Relaxed crystal structures

Ga3VO6 (Ia-3), relaxed in r2SCAN+U:
{"group": "Ia-3", "cell": {"a": 9.312}, "sites": [["V", "8b", 0.25, 0.25, 0.25], ["Ga", "24d", 0.9651, 0, 0.25], ["O", "48e", 0.3913, 0.1558, 0.3849]]}

CuV5O12 (C2/m), relaxed in r2SCAN+U:
{"group": "C2/m", "cell": {"a": 6.888, "b": 6.201, "c": 8.665, "beta": 90.61}, "sites": [["Cu", "2a", 0, 0, 0], ["V", "2d", 0, 0.5, 0.5], ["V", "4i", 0.0531, 0, 0.3305], ["V", "4i", 0.4584, 0, 0.8375], ["O", "4h", 0, 0.1999, 0.5], ["O", "4i", 0.3029, 0, 0.3339], ["O", "4i", 0.3154, 0, 0.6702], ["O", "4i", 0.3206, 0, 0.9953], ["O", "8j", 0.0015, 0.2024, 0.8275]]}
